Relaxed structures: Fm-3m Li2S(110) on I-42d ZnGeAs2(110)

2 cells of Li2S(110) on 1 of ZnGeAs2(110), with [1-12] along [1-11]; the film is strained by −0.1% and −1.4% in the plane and +0.4% along its normal. The learned potential PET-MAD placed the film on the substrate, for up to three pairs of terminations. DFT then relaxed up to 6 Å on each side of the interface, with the rest of the substrate held and the rest of the film rigid, and the same atoms of each slab alone.

The interface (24 As, 12 Ge, 36 Li, 18 S and 12 Zn atoms), relaxed in r2SCAN+rVV10:
102
Lattice="6.8673 0 0 -2.2105 6.5018 0 0 0 53.76" pbc="T T F"
As 1.345 3.976 6.669
As 5.852 0.654 6.903
Zn -0.749 3.065 7.442
Ge 1.511 6.154 7.465
Zn 2.263 3.311 8.891
As 2.325 0.848 9.015
As 4.605 4.05 9.04
Ge -2.172 6.493 8.999
As 5.754 0.795 11.024
Ge 5.752 3.236 11.027
As 1.192 4.051 11.003
Zn 1.238 6.501 11.037
Zn 0 0 13.021
As 2.3 0.815 13.024
Ge 2.328 3.251 13.021
As 4.626 4.062 13.019
Ge 3.434 0 15.021
As 5.731 0.811 15.023
Zn -1.105 3.251 15.021
As 1.195 4.066 15.018
Ge 0 0 17.02
As 2.297 0.811 17.018
Zn 2.328 3.251 17.02
As 4.629 4.066 17.023
Zn 3.434 0 19.02
As 5.734 0.815 19.017
Ge -1.105 3.251 19.02
As 1.192 4.062 19.022
Zn 0 0 21.019
As 2.3 0.815 21.021
Ge 2.328 3.251 21.019
As 4.626 4.062 21.016
Ge 3.434 0 23.018
As 5.731 0.811 23.021
Zn -1.105 3.251 23.018
As 1.195 4.066 23.016
Ge 6.86 0.007 25.021
As 2.286 0.816 24.995
Zn 2.328 3.255 25.025
As 4.626 4.075 25.006
Zn 3.396 0.021 26.99
As 5.705 0.814 27.013
Ge -1.086 3.244 26.974
As 1.192 4.086 27.033
Zn 0.108 0.013 28.928
Ge 2.421 3.087 28.879
As 4.678 4.02 28.984
As 2.428 0.72 29.068
Li -0.838 2.968 30.935
S 1.559 3.831 31.026
Li 1.591 6.358 30.985
S 6.082 0.572 31.191
Li 1.441 1.378 31.247
Li 3.815 4.723 31.265
Li 4.963 1.375 33.134
Li 2.72 2.976 33.11
S 5.005 3.808 33.127
Li 0.403 4.643 33.099
S 2.672 0.554 33.152
Li -1.838 6.254 33.16
Li 1.534 1.372 35.137
Li -0.737 2.998 35.13
S 1.563 3.811 35.111
Li 3.863 4.622 35.13
Li 1.591 6.249 35.136
S 6.1 0.561 35.155
S 2.667 0.56 37.148
Li 4.966 1.373 37.148
Li 2.697 2.998 37.148
S 4.996 3.811 37.148
Li 0.427 4.623 37.148
Li -1.842 6.249 37.148
S 6.101 0.56 39.158
Li 1.532 1.373 39.158
Li -0.737 2.998 39.158
S 1.562 3.811 39.158
Li 3.861 4.623 39.158
Li 1.592 6.249 39.158
S 2.667 0.56 41.167
Li 4.966 1.373 41.167
Li 2.697 2.998 41.167
S 4.996 3.811 41.167
Li 0.427 4.623 41.167
Li -1.842 6.249 41.167
S 6.101 0.56 43.148
S 1.562 3.811 43.148
Li 1.532 1.374 43.166
Li -0.733 2.996 43.163
Li 3.861 4.625 43.166
Li 1.595 6.247 43.163
S 2.668 0.56 45.197
Li 4.98 1.363 45.16
Li 2.682 3.009 45.162
S 4.996 3.811 45.197
Li 0.441 4.614 45.16
Li -1.857 6.26 45.162
S 6.104 0.561 47.144
Li 1.422 1.455 47.074
Li -0.617 2.916 47.068
S 1.565 3.812 47.144
Li 3.75 4.706 47.074
Li 1.711 6.167 47.068

The strained slab of Fm-3m Li2S(110) alone (36 Li and 18 S atoms), relaxed in r2SCAN+rVV10:
54
Lattice="6.8673 0 0 -2.2105 6.5018 0 0 0 30.24" pbc="T T F"
S 6.099 0.562 7.134
S 1.56 3.813 7.134
Li 1.417 1.456 7.204
Li -0.622 2.917 7.21
Li 3.745 4.707 7.204
Li 1.706 6.168 7.21
S 2.663 0.561 9.082
Li 4.976 1.363 9.117
Li 2.679 3.01 9.117
S 4.992 3.812 9.082
Li 0.438 4.614 9.117
Li -1.86 6.261 9.117
S 6.096 0.561 11.13
Li 1.526 1.374 11.112
Li -0.739 2.997 11.114
S 1.557 3.812 11.13
Li 3.855 4.625 11.112
Li 1.589 6.248 11.114
S 2.662 0.56 13.111
Li 4.961 1.373 13.111
Li 2.691 2.999 13.111
S 4.99 3.811 13.111
Li 0.422 4.624 13.111
Li -1.847 6.25 13.111
S 6.096 0.56 15.12
Li 1.527 1.373 15.12
Li -0.742 2.999 15.12
S 1.557 3.811 15.12
Li 3.856 4.624 15.12
Li 1.586 6.25 15.12
S 2.662 0.56 17.129
Li 4.961 1.373 17.129
Li 2.691 2.999 17.129
S 4.99 3.811 17.129
Li 0.422 4.624 17.129
Li -1.847 6.25 17.129
S 6.096 0.561 19.11
Li 1.527 1.374 19.128
Li -0.739 2.997 19.125
S 1.557 3.812 19.11
Li 3.855 4.625 19.128
Li 1.59 6.248 19.125
Li 4.975 1.363 21.123
Li 2.677 3.01 21.124
Li 0.436 4.614 21.123
Li -1.862 6.261 21.124
S 2.663 0.561 21.159
S 4.991 3.812 21.159
Li 1.417 1.456 23.036
Li -0.622 2.916 23.03
Li 3.745 4.707 23.036
Li 1.706 6.167 23.03
S 6.098 0.562 23.106
S 1.559 3.813 23.106
